Relaxed structures from a DFT study of Co on Ge's site in Ge (Fd-3m)

They can include metastable forms and reference structures, such as a clean host or a free molecule. Learned potentials proposed many of the starting structures, and made any amorphous part.

A periodic cell (CoGe255, charge -2, net moment 3 μB), relaxed in HSE06:
256
Lattice="-11.372 11.372 11.372 11.372 -11.372 11.372 11.372 11.372 -11.372" pbc="T T T"
Ge 7.109 7.106 -7.107
Ge 12.789 7.112 -7.097
Ge 9.944 9.956 -7.106
Ge 5.685 8.529 -5.686
Ge 11.365 8.535 -5.69
Ge 8.524 11.376 -5.686
Ge 5.685 14.215 -5.686
Ge 9.955 7.106 -4.263
Ge 15.637 7.08 -4.266
Ge 12.794 9.945 -4.263
Ge 7.106 9.951 -4.262
Ge 4.266 12.796 -4.261
Ge 7.105 15.634 -4.261
Ge 11.383 5.677 -2.852
Ge 14.224 8.517 -2.852
Ge 5.686 5.681 -2.847
Ge 2.844 8.531 -2.84
Ge 8.531 8.526 -2.844
Ge 5.687 11.373 -2.837
Ge 2.844 14.216 -2.837
Ge 8.527 14.213 -2.837
Ge 5.684 17.056 -2.837
Ge 7.109 1.422 -1.422
Ge 12.789 1.431 -1.417
Ge 4.262 4.264 -1.422
Ge 9.955 4.265 -1.423
Ge 15.637 4.263 -1.449
Ge 7.106 7.102 -1.427
Ge 12.796 7.104 -1.424
Ge 4.263 9.952 -1.416
Ge 9.949 9.951 -1.42
Ge 1.422 12.792 -1.416
Ge 7.105 12.796 -1.411
Ge 4.266 15.634 -1.411
Ge 1.422 18.478 -1.42
Ge 2.84 0.001 -0.002
Ge 8.527 -0.003 0.003
Ge 0.006 2.847 0.006
Ge 5.685 2.843 0
Ge 11.365 2.838 0.006
Ge 17.057 2.843 -0.019
Ge 2.844 5.688 0.003
Ge 8.531 5.684 -0.002
Ge 14.224 5.677 -0.012
Ge 0.002 8.532 0.003
Ge 5.69 8.523 -0.006
Ge 11.374 8.526 -0.003
Ge 2.852 11.381 0.012
Ge 8.53 11.37 0.006
Ge 5.685 14.215 0.019
Ge 2.84 17.06 0.006
Ge 1.422 -1.423 1.423
Ge 12.794 -1.421 1.421
Ge 4.264 1.419 1.423
Ge 9.944 1.422 1.427
Ge 15.638 1.424 1.411
Ge 21.32 1.42 1.417
Ge 1.426 4.263 1.427
Ge 7.106 4.266 1.423
Ge 12.794 4.265 1.417
Ge 18.477 4.262 1.411
Ge 4.263 7.112 1.423
Ge 9.949 7.109 1.423
Ge 15.635 7.106 1.417
Ge 7.097 9.946 1.417
Ge 1.424 9.953 1.425
Ge -1.417 12.792 1.423
Ge 4.265 12.795 1.449
Ge 1.417 15.626 1.417
Ge 7.105 15.635 1.449
Ge -1.421 18.478 1.423
Ge 14.212 -2.846 2.845
Ge 19.899 -2.841 2.841
Ge -0.003 0.001 2.841
Ge 5.684 -0.006 2.845
Ge 11.369 -0.003 2.845
Ge 17.056 0.001 2.838
Ge 2.847 2.843 2.848
Ge 8.524 2.842 2.848
Ge 14.216 2.841 2.838
Ge 0.002 5.688 2.845
Ge 5.687 5.691 2.845
Ge 11.374 5.684 2.841
Ge -2.841 8.531 2.845
Ge 8.53 8.534 2.841
Ge 11.366 11.37 2.841
Ge -2.838 14.216 2.845
Ge 0.005 17.06 2.841
Ge 2.84 19.895 2.841
Ge 2.852 8.541 2.852
Ge 0.011 11.381 2.852
Ge 5.725 11.384 2.856
Ge 8.516 14.175 2.856
Ge 2.855 14.254 2.856
Ge 5.646 17.045 2.856
Ge 4.266 -1.432 4.267
Ge 9.948 -1.427 4.264
Ge 15.637 -1.421 4.263
Ge 1.422 1.419 4.265
Ge 7.105 1.418 4.267
Ge 12.794 1.422 4.263
Ge 18.477 1.423 4.262
Ge -1.423 4.264 4.263
Ge 4.266 4.267 4.267
Ge 9.949 4.266 4.265
Ge 15.638 4.262 4.262
Ge 1.422 7.112 4.264
Ge 7.105 7.118 4.267
Ge 12.798 7.102 4.266
Ge 9.954 9.946 4.275
Ge -1.417 9.952 4.264
Ge 4.265 9.978 4.266
Ge -4.262 12.795 4.267
Ge 1.448 12.795 4.266
Ge 7.056 12.845 4.316
Ge -1.412 15.634 4.267
Ge 4.315 15.585 4.316
Ge 8.516 11.385 5.647
Ge 2.855 17.045 5.647
Ge 8.516 -5.699 5.726
Ge 14.209 -5.688 5.688
Ge 5.685 -2.862 5.686
Ge 11.378 -2.837 5.691
Ge 2.844 -0.006 5.685
Ge 8.527 -0.006 5.688
Ge 14.219 0.004 5.687
Ge -0.001 2.843 5.686
Ge 5.685 2.843 5.686
Ge 11.371 2.843 5.686
Ge -2.848 5.681 5.687
Ge 2.844 5.691 5.688
Ge 8.527 5.691 5.685
Ge 14.219 5.681 5.686
Ge -5.687 8.529 5.686
Ge -0.007 8.523 5.691
Ge 5.685 8.548 5.686
Ge 11.378 8.523 5.682
Ge -2.838 11.373 5.688
Ge 2.855 11.384 5.726
Ge -5.687 14.215 5.686
Ge 0.018 14.215 5.686
Co 5.685 14.215 5.686
Ge -2.838 17.056 5.685
Ge 9.954 -4.26 7.098
Ge 15.634 -4.266 7.107
Ge 7.105 -1.432 7.105
Ge 12.798 -1.416 7.107
Ge -1.423 1.422 7.11
Ge 4.266 1.418 7.105
Ge 9.949 1.419 7.107
Ge 1.422 4.266 7.107
Ge 7.105 4.268 7.106
Ge 12.794 4.264 7.11
Ge -7.107 7.106 7.11
Ge -1.428 7.102 7.107
Ge 4.266 7.118 7.105
Ge 9.948 7.112 7.109
Ge 1.417 9.946 7.098
Ge -4.263 9.951 7.107
Ge 7.105 9.978 7.106
Ge 12.788 9.952 7.109
Ge -1.412 12.796 7.105
Ge 4.315 12.845 7.056
Ge 9.922 12.795 7.106
Ge -4.262 15.634 7.106
Ge 1.448 15.635 7.106
Ge 7.056 15.585 7.056
Ge 8.516 -8.49 8.517
Ge 14.209 -8.528 8.528
Ge 5.725 -5.699 8.517
Ge 11.366 -5.684 8.531
Ge 8.53 -2.849 8.531
Ge 0.002 -0.003 8.528
Ge 5.687 -0.006 8.528
Ge 11.374 0.001 8.532
Ge 2.847 2.842 8.525
Ge 8.524 2.843 8.525
Ge -0.003 5.684 8.532
Ge 5.684 5.691 8.528
Ge 11.369 5.688 8.528
Ge -2.845 8.526 8.532
Ge 2.84 8.534 8.531
Ge 8.519 8.541 8.52
Ge -5.687 11.376 8.525
Ge 0.005 11.37 8.531
Ge 5.646 11.385 8.517
Ge 11.359 11.381 8.52
Ge -2.838 14.213 8.528
Ge 2.855 14.175 8.517
Ge 12.792 -4.266 9.95
Ge 4.263 -1.427 9.949
Ge 9.949 -1.423 9.95
Ge 1.426 1.422 9.945
Ge 7.106 1.419 9.95
Ge 4.265 4.266 9.95
Ge 9.944 4.263 9.945
Ge 1.422 7.109 9.95
Ge 7.108 7.112 9.949
Ge -7.107 9.956 9.945
Ge -1.421 9.951 9.95
Ge 9.947 9.953 9.948
Ge 7.105 12.795 9.924
Ge 9.954 -7.118 9.955
Ge 7.097 -4.26 9.955
Ge -1.424 4.266 9.956
Ge -4.264 7.106 9.956
Ge 4.274 9.946 9.955
Ge 8.531 -5.684 11.367
Ge 5.69 -2.837 11.378
Ge 2.844 -0.003 11.37
Ge 8.531 0.001 11.375
Ge 0.006 2.838 11.366
Ge 5.685 2.843 11.372
Ge 11.365 2.847 11.366
Ge -2.853 5.677 11.384
Ge 2.84 5.684 11.375
Ge 8.527 5.688 11.37
Ge -5.691 8.535 11.366
Ge -0.004 8.526 11.375
Ge 5.681 8.523 11.378
Ge 11.368 8.532 11.369
Ge 2.84 11.37 11.367
Ge 8.519 11.381 11.36
Ge 9.949 -4.266 12.793
Ge 1.42 -1.421 12.795
Ge 7.106 -1.416 12.799
Ge -1.418 1.431 12.789
Ge 4.262 1.422 12.795
Ge 1.416 4.265 12.795
Ge 7.109 4.264 12.795
Ge -7.098 7.112 12.789
Ge -1.425 7.104 12.797
Ge 4.265 7.102 12.799
Ge -4.264 9.945 12.795
Ge 7.108 9.952 12.789
Ge 8.527 -8.528 14.21
Ge 5.687 -5.688 14.21
Ge 2.844 -2.846 14.213
Ge 5.686 0.004 14.22
Ge 2.837 2.841 14.217
Ge -0.013 5.677 14.224
Ge 5.685 5.681 14.22
Ge -2.853 8.517 14.224
Ge 7.106 -4.266 15.635
Ge 4.262 -1.421 15.637
Ge 1.41 1.424 15.639
Ge -1.449 4.263 15.638
Ge 4.261 4.262 15.639
Ge -4.267 7.08 15.638
Ge 1.416 7.106 15.636
Ge 2.837 0.001 17.057
Ge -0.019 2.843 17.058
Ge 4.261 1.424 18.477
Ge 1.41 4.262 18.477
Ge 2.84 -2.841 19.9
Ge 1.416 1.42 21.321

A periodic cell (CoGe255, net moment 1 μB), relaxed in r2SCAN:
256
Lattice="-11.3521 11.3521 11.3521 11.3521 -11.3521 11.3521 11.3521 11.3521 -11.3521" pbc="T T T"
Ge 7.096 7.099 -7.097
Ge 12.769 7.103 -7.102
Ge 9.934 9.965 -7.127
Ge 8.519 5.681 -5.682
Ge 14.186 5.68 -5.68
Ge 5.676 8.515 -5.676
Ge 11.352 8.535 -5.697
Ge 8.513 11.358 -5.685
Ge 7.103 4.259 -4.261
Ge 12.768 4.259 -4.261
Ge 18.438 4.258 -4.253
Ge 4.258 7.092 -4.254
Ge 9.934 7.109 -4.27
Ge 15.602 7.098 -4.26
Ge 7.096 9.935 -4.261
Ge 4.253 12.769 -4.255
Ge 2.846 2.83 -2.822
Ge 14.185 2.839 -2.84
Ge 5.69 5.68 -2.842
Ge 11.353 5.685 -2.846
Ge 17.019 5.677 -2.839
Ge 2.835 8.503 -2.832
Ge 8.519 8.521 -2.842
Ge 5.675 11.351 -2.839
Ge 2.836 14.191 -2.836
Ge 7.101 1.42 -1.418
Ge 4.27 4.264 -1.426
Ge 9.934 4.261 -1.423
Ge 15.603 4.256 -1.418
Ge 1.42 7.072 -1.412
Ge 7.103 7.1 -1.421
Ge 12.768 7.1 -1.421
Ge 4.256 9.928 -1.418
Ge 9.935 9.938 -1.421
Ge 1.419 12.768 -1.417
Ge 7.094 12.772 -1.42
Ge 4.257 15.61 -1.419
Ge 1.417 18.456 -1.414
Ge 1.397 1.533 -1.305
Ge 2.846 0.016 -0.009
Ge 14.185 -0.002 0.001
Ge 19.857 0.016 0.009
Co 0 2.838 0
Ge 5.68 2.838 0
Ge 11.352 2.838 0
Ge 17.023 2.838 0
Ge 2.846 5.66 0.009
Ge 8.518 5.679 0.001
Ge 14.185 5.679 -0.001
Ge 0 8.499 0
Ge 5.681 8.514 -0.002
Ge 11.352 8.519 0
Ge 2.838 11.348 0.001
Ge 8.515 11.355 -0.001
Ge 0 14.19 0
Ge 5.676 14.19 0
Ge 2.838 17.032 -0.001
Ge -0.001 19.882 0
Ge 1.397 4.143 1.305
Ge 1.42 -1.395 1.412
Ge 7.103 -1.423 1.421
Ge 12.768 -1.423 1.421
Ge 18.437 -1.416 1.42
Ge 4.27 1.413 1.426
Ge 9.934 1.415 1.423
Ge 15.603 1.42 1.418
Ge 7.101 4.256 1.418
Ge 12.769 4.261 1.423
Ge 18.433 4.264 1.426
Ge 4.266 7.092 1.42
Ge 9.935 7.1 1.421
Ge 15.6 7.099 1.421
Ge 1.417 9.925 1.415
Ge 7.098 9.935 1.421
Ge 4.257 12.77 1.419
Ge 1.419 15.612 1.417
Ge 2.835 -2.827 2.832
Ge 8.519 -2.844 2.842
Ge 14.186 -2.842 2.842
Ge 19.865 -2.829 2.832
Ge 5.69 -0.003 2.842
Ge 11.353 -0.008 2.846
Ge 17.019 -0.001 2.839
Ge -0.016 0.061 2.777
Ge 2.846 2.847 2.822
Ge 8.518 2.839 2.841
Ge 14.185 2.837 2.841
Ge 19.858 2.83 2.822
Ge 0.015 5.616 2.778
Ge 5.685 5.677 2.839
Ge 11.351 5.684 2.846
Ge 17.013 5.68 2.842
Ge 2.838 8.505 2.832
Ge 8.517 8.519 2.842
Ge 0 11.347 2.833
Ge 5.676 11.351 2.839
Ge -2.837 14.191 2.836
Ge 2.836 14.189 2.836
Ge -0.001 17.034 2.833
Ge 1.42 1.426 4.234
Ge -1.421 4.251 4.234
Ge 1.417 7.064 4.225
Ge -1.418 9.925 4.25
Ge 7.096 -4.259 4.261
Ge 12.769 -4.264 4.265
Ge 4.258 -1.416 4.254
Ge 9.934 -1.432 4.27
Ge 15.602 -1.422 4.26
Ge 7.103 1.417 4.261
Ge 12.768 1.417 4.262
Ge 18.437 1.419 4.254
Ge 4.266 4.258 4.254
Ge 9.935 4.259 4.261
Ge 15.6 4.259 4.261
Ge 7.101 7.098 4.26
Ge 12.769 7.108 4.27
Ge 4.255 9.929 4.255
Ge 9.934 9.94 4.265
Ge -4.254 12.769 4.255
Ge 1.416 12.77 4.252
Ge 7.095 12.772 4.262
Ge -1.417 15.611 4.252
Ge 4.253 15.612 4.255
Ge 8.513 -5.682 5.685
Ge 14.187 -5.682 5.687
Ge 11.352 -2.859 5.697
Ge 5.675 -2.838 5.677
Ge 2.835 0.006 5.665
Ge 8.519 -0.004 5.682
Ge 14.186 -0.004 5.681
Ge 0 2.838 5.66
Ge 5.681 2.836 5.676
Ge 11.352 2.838 5.681
Ge 17.022 2.84 5.676
Ge -2.836 5.671 5.665
Ge 2.838 5.67 5.667
Ge 8.517 5.68 5.68
Ge 14.184 5.68 5.682
Ge -5.676 8.515 5.677
Ge -0.001 8.494 5.655
Ge 5.676 8.514 5.676
Ge 11.351 8.535 5.697
Ge -2.835 11.349 5.672
Ge 2.832 11.348 5.67
Ge 8.516 11.358 5.687
Ge -5.671 14.192 5.676
Ge 0 14.19 5.672
Ge 5.67 14.188 5.677
Ge 12.772 -7.102 7.119
Ge 9.934 -4.289 7.127
Ge 1.417 -1.411 7.087
Ge 7.096 -1.423 7.097
Ge 12.769 -1.427 7.102
Ge -1.418 1.424 7.087
Ge 4.256 1.42 7.09
Ge 9.935 1.417 7.1
Ge -4.257 4.257 7.09
Ge 1.417 4.253 7.087
Ge 7.098 4.259 7.097
Ge 12.768 4.259 7.1
Ge -7.097 7.099 7.097
Ge -1.418 7.088 7.087
Ge 4.255 7.093 7.091
Ge 9.934 7.103 7.102
Ge -4.251 9.93 7.092
Ge 1.417 9.92 7.082
Ge 7.093 9.936 7.098
Ge -7.086 12.771 7.098
Ge -1.417 12.769 7.091
Ge 4.248 12.769 7.091
Ge 8.506 -8.505 8.531
Ge 2.834 -2.833 8.51
Ge 8.513 -2.847 8.52
Ge -0.001 0.005 8.509
Ge 5.675 -0.001 8.513
Ge 11.351 -0.005 8.519
Ge -2.839 2.837 8.51
Ge 2.838 2.839 8.51
Ge 8.515 2.837 8.516
Ge -5.676 5.677 8.513
Ge 0 5.671 8.509
Ge 5.676 5.677 8.513
Ge 11.352 5.681 8.519
Ge -8.514 8.523 8.52
Ge -2.835 8.51 8.51
Ge 2.832 8.508 8.51
Ge 8.516 8.525 8.52
Ge -0.002 11.344 8.506
Ge 5.661 11.349 8.51
Ge -5.667 11.351 8.513
Ge -2.834 14.189 8.512
Ge 11.336 -5.737 8.575
Ge 7.085 -4.26 9.933
Ge 4.253 -1.417 9.931
Ge 9.934 -1.427 9.938
Ge 1.419 1.421 9.93
Ge 7.094 1.418 9.933
Ge -1.42 4.256 9.93
Ge 4.257 4.257 9.932
Ge 9.932 4.26 9.935
Ge -4.254 7.093 9.931
Ge 1.416 7.09 9.931
Ge 7.095 7.1 9.934
Ge -7.086 9.937 9.932
Ge -1.417 9.929 9.931
Ge 4.248 9.929 9.931
Ge 9.931 9.957 9.94
Ge 1.417 12.767 9.929
Ge 7.081 12.765 9.927
Ge 9.953 -7.209 10.048
Ge 8.505 -5.692 11.344
Ge 5.67 -2.838 11.354
Ge 2.836 0.002 11.353
Ge 8.513 -0.004 11.351
Ge -0.001 2.838 11.352
Ge 5.676 2.838 11.352
Ge -2.837 5.674 11.353
Ge 2.836 5.674 11.351
Ge 8.513 5.68 11.353
Ge -5.671 8.515 11.354
Ge -0.001 8.51 11.352
Ge 5.67 8.514 11.35
Ge -2.834 11.35 11.351
Ge 9.954 -9.818 12.657
Ge 9.931 -4.28 12.765
Ge 1.416 -1.414 12.773
Ge 7.095 -1.424 12.771
Ge -1.42 1.421 12.774
Ge 4.257 1.419 12.772
Ge 9.932 1.416 12.769
Ge -4.258 4.257 12.772
Ge 1.419 4.255 12.774
Ge 7.094 4.258 12.771
Ge -7.096 7.101 12.771
Ge -1.417 7.09 12.773
Ge 4.253 7.093 12.773
Ge 9.934 7.104 12.767
Ge 2.832 -2.832 14.194
Ge 8.516 -2.849 14.185
Ge 0 0.005 14.195
Ge 5.676 -0.001 14.191
Ge -2.839 2.839 14.194
Ge 2.838 2.837 14.194
Ge -5.677 5.678 14.191
Ge -0.001 5.671 14.195
Ge 5.675 5.677 14.192
Ge 7.093 -4.26 15.606
Ge 4.255 -1.417 15.613
Ge 1.417 1.424 15.617
Ge -1.418 4.253 15.618
Ge 4.256 4.257 15.615
Ge 2.838 0.006 17.037
Ge 0 2.838 17.044
Ge 1.417 -1.387 18.479
Ge -1.421 1.426 18.471
Ge 0.015 0.06 19.927

A periodic cell (CoGe255, charge -1, net moment 2 μB), relaxed in r2SCAN:
256
Lattice="-11.3521 11.3521 11.3521 11.3521 -11.3521 11.3521 11.3521 11.3521 -11.3521" pbc="T T T"
Ge 7.094 7.093 -7.094
Ge 12.772 7.095 -7.096
Ge 9.938 9.946 -7.119
Ge 8.514 5.675 -5.676
Ge 14.189 5.676 -5.675
Ge 5.674 8.513 -5.675
Ge 11.35 8.522 -5.689
Ge 8.516 11.355 -5.692
Ge 7.095 4.258 -4.255
Ge 12.771 4.257 -4.256
Ge 4.256 7.095 -4.252
Ge 9.934 7.1 -4.263
Ge 7.098 9.937 -4.265
Ge 4.262 12.773 -4.263
Ge 2.808 2.812 -2.783
Ge 8.513 2.837 -2.835
Ge 14.191 2.839 -2.835
Ge 5.677 5.675 -2.834
Ge 11.352 5.68 -2.84
Ge 2.836 8.516 -2.834
Ge 8.516 8.518 -2.842
Ge 5.679 11.355 -2.842
Ge 2.841 14.19 -2.84
Ge 7.092 1.42 -1.415
Ge 12.771 1.417 -1.419
Ge 4.25 4.264 -1.418
Ge 9.932 4.26 -1.419
Ge 15.611 4.257 -1.415
Ge 1.426 7.089 -1.418
Ge 7.097 7.1 -1.42
Ge 12.77 7.1 -1.421
Ge 4.261 9.936 -1.42
Ge 9.935 9.938 -1.422
Ge 1.421 12.771 -1.419
Ge 7.1 12.774 -1.422
Ge 4.261 15.609 -1.421
Ge 1.418 18.45 -1.415
Ge 1.368 1.47 -1.273
Ge 14.19 -0.003 0.002
Ge 19.849 -0.016 0.017
Co 0 2.839 0.001
Ge 5.668 2.838 0
Ge 11.352 2.838 0
Ge 17.035 2.838 0.001
Ge 2.854 5.692 0.017
Ge 8.514 5.679 0.002
Ge 14.189 5.68 -0.001
Ge -0.001 8.507 0
Ge 5.689 8.528 0.001
Ge 11.352 8.519 0.001
Ge 2.841 11.352 0.002
Ge 8.521 11.36 0
Ge 0 14.19 0
Ge 5.68 14.19 0
Ge 2.841 17.028 -0.001
Ge -0.001 19.874 0.001
Ge 1.368 4.208 1.274
Ge 1.425 -1.412 1.419
Ge 7.097 -1.423 1.421
Ge 12.77 -1.423 1.422
Ge 4.25 1.413 1.419
Ge 9.932 1.417 1.42
Ge 15.611 1.42 1.416
Ge 7.092 4.257 1.416
Ge 12.771 4.26 1.42
Ge 4.274 7.113 1.417
Ge 9.933 7.1 1.422
Ge 1.418 9.931 1.416
Ge 7.105 9.944 1.422
Ge -1.422 12.771 1.42
Ge 4.261 12.772 1.422
Ge 1.421 15.61 1.42
Ge 8.516 -2.842 2.842
Ge 14.186 -2.844 2.845
Ge 19.862 -2.839 2.837
Ge -0.027 0.031 2.783
Ge 5.677 0.001 2.835
Ge 11.352 -0.003 2.841
Ge 17.027 -0.004 2.837
Ge 8.513 2.839 2.836
Ge 14.191 2.837 2.836
Ge 2.807 2.865 2.783
Ge 0.026 5.647 2.784
Ge 5.677 5.68 2.837
Ge 11.352 5.68 2.841
Ge 17.026 5.675 2.835
Ge 2.841 8.515 2.837
Ge 8.517 8.521 2.845
Ge 0.001 11.351 2.836
Ge 5.682 11.356 2.845
Ge -2.842 14.19 2.841
Ge 2.841 14.19 2.841
Ge -0.001 17.029 2.836
Ge 2.836 19.865 2.835
Ge 1.412 1.426 4.214
Ge 18.459 1.425 4.233
Ge -1.413 4.251 4.214
Ge 4.244 4.251 4.233
Ge 1.413 7.083 4.234
Ge 7.098 -4.261 4.266
Ge 12.77 -4.263 4.271
Ge 4.256 -1.418 4.253
Ge 9.934 -1.424 4.264
Ge 15.607 -1.42 4.258
Ge 7.095 1.418 4.256
Ge 12.771 1.42 4.257
Ge 9.932 4.257 4.256
Ge 15.608 4.258 4.256
Ge 7.097 7.096 4.258
Ge 12.77 7.1 4.264
Ge -1.421 9.934 4.256
Ge 4.258 9.935 4.258
Ge 9.934 9.94 4.271
Ge -4.262 12.773 4.264
Ge 1.418 12.771 4.257
Ge 7.101 12.772 4.271
Ge -1.419 15.61 4.257
Ge 4.262 15.608 4.264
Ge 0 2.838 5.649
Ge 8.516 -5.678 5.693
Ge 14.179 -5.686 5.7
Ge 5.674 -2.836 5.676
Ge 11.35 -2.845 5.69
Ge 2.827 0.011 5.653
Ge 8.514 0.001 5.677
Ge 14.189 0 5.676
Ge 5.668 2.84 5.663
Ge 11.352 2.838 5.677
Ge 17.035 2.836 5.663
Ge -2.828 5.666 5.653
Ge 2.835 5.674 5.66
Ge 8.515 5.676 5.676
Ge 14.19 5.675 5.677
Ge -5.675 8.513 5.676
Ge 0.002 8.507 5.664
Ge 5.677 8.516 5.677
Ge 11.354 8.521 5.689
Ge -2.838 11.353 5.677
Ge 2.837 11.353 5.676
Ge 8.524 11.362 5.7
Ge -5.684 14.188 5.689
Ge 0 14.19 5.677
Ge 5.683 14.192 5.69
Ge 7.107 -7.101 7.12
Ge 12.765 -7.101 7.139
Ge 4.255 -4.256 7.095
Ge 9.939 -4.269 7.12
Ge 1.418 -1.412 7.082
Ge 7.094 -1.417 7.095
Ge 12.772 -1.418 7.097
Ge -1.416 1.423 7.079
Ge 4.25 1.42 7.082
Ge 9.933 1.419 7.097
Ge -4.251 4.256 7.082
Ge 1.415 4.254 7.079
Ge 7.09 4.256 7.089
Ge 12.77 4.257 7.097
Ge -7.095 7.093 7.095
Ge -1.418 7.089 7.082
Ge 4.253 7.092 7.087
Ge 9.932 7.095 7.098
Ge -4.255 9.932 7.095
Ge 1.417 9.928 7.089
Ge 7.095 9.934 7.1
Ge -7.107 12.777 7.12
Ge -1.42 12.772 7.097
Ge 4.256 12.77 7.098
Ge 5.675 -5.672 8.516
Ge 2.834 -2.831 8.508
Ge 8.51 -2.837 8.516
Ge -0.002 0.004 8.505
Ge 5.669 0.004 8.508
Ge 11.351 -0.001 8.517
Ge -2.834 2.837 8.505
Ge 2.833 2.839 8.505
Ge 8.51 2.838 8.512
Ge -5.67 5.672 8.508
Ge 0.001 5.672 8.505
Ge 5.672 5.674 8.511
Ge 11.353 5.677 8.517
Ge -8.511 8.513 8.516
Ge -2.835 8.508 8.508
Ge 2.835 8.51 8.511
Ge 8.515 8.513 8.518
Ge -5.675 11.348 8.516
Ge -0.001 11.349 8.512
Ge 5.674 11.353 8.518
Ge 8.544 -8.488 8.57
Ge 11.326 -5.706 8.57
Ge 7.077 -4.239 9.936
Ge 4.246 -1.408 9.931
Ge 9.933 -1.421 9.937
Ge 1.415 1.423 9.928
Ge 7.09 1.42 9.931
Ge -1.416 4.254 9.928
Ge 4.252 4.255 9.93
Ge 9.93 4.258 9.933
Ge -4.247 7.085 9.931
Ge 1.416 7.09 9.93
Ge 7.09 7.092 9.932
Ge -7.078 9.916 9.936
Ge -1.419 9.929 9.931
Ge 4.254 9.929 9.932
Ge 9.926 9.94 9.934
Ge 7.101 12.764 9.934
Ge 9.983 -7.145 10.08
Ge 8.497 -5.66 11.336
Ge -8.498 11.336 11.336
Ge 5.662 -2.824 11.352
Ge 2.83 0.008 11.353
Ge 8.51 0 11.351
Ge 0 2.838 11.353
Ge 5.671 2.838 11.353
Ge -2.831 5.669 11.353
Ge 2.83 5.669 11.352
Ge 8.511 5.676 11.354
Ge -5.663 8.501 11.352
Ge 0 8.51 11.353
Ge 5.662 8.501 11.353
Ge -2.838 11.349 11.351
Ge 9.982 -9.883 12.625
Ge 7.101 -7.088 12.771
Ge 4.254 -4.252 12.774
Ge 9.926 -4.263 12.771
Ge 1.416 -1.414 12.776
Ge 7.09 -1.416 12.774
Ge -1.416 1.423 12.777
Ge 4.252 1.422 12.776
Ge -4.253 4.255 12.775
Ge 1.415 4.254 12.777
Ge 7.09 4.257 12.774
Ge -7.091 7.093 12.774
Ge -1.417 7.09 12.775
Ge 4.246 7.085 12.774
Ge 9.933 7.098 12.768
Ge 7.077 9.916 12.769
Ge 8.544 -8.54 14.135
Ge 2.835 -2.834 14.195
Ge 8.515 -2.836 14.187
Ge 0.001 0.004 14.2
Ge 5.672 0.003 14.195
Ge -2.834 2.839 14.2
Ge 2.833 2.837 14.2
Ge -5.673 5.674 14.195
Ge -0.002 5.672 14.2
Ge 5.669 5.672 14.197
Ge 7.095 -4.257 15.605
Ge 4.253 -1.415 15.618
Ge 1.415 1.423 15.626
Ge -1.416 4.254 15.626
Ge 4.25 4.256 15.623
Ge 2.835 0.003 17.045
Ge -0.001 2.838 17.057
Ge 1.413 -1.407 18.472
Ge -1.413 1.425 18.491
Ge 0.026 0.03 19.922
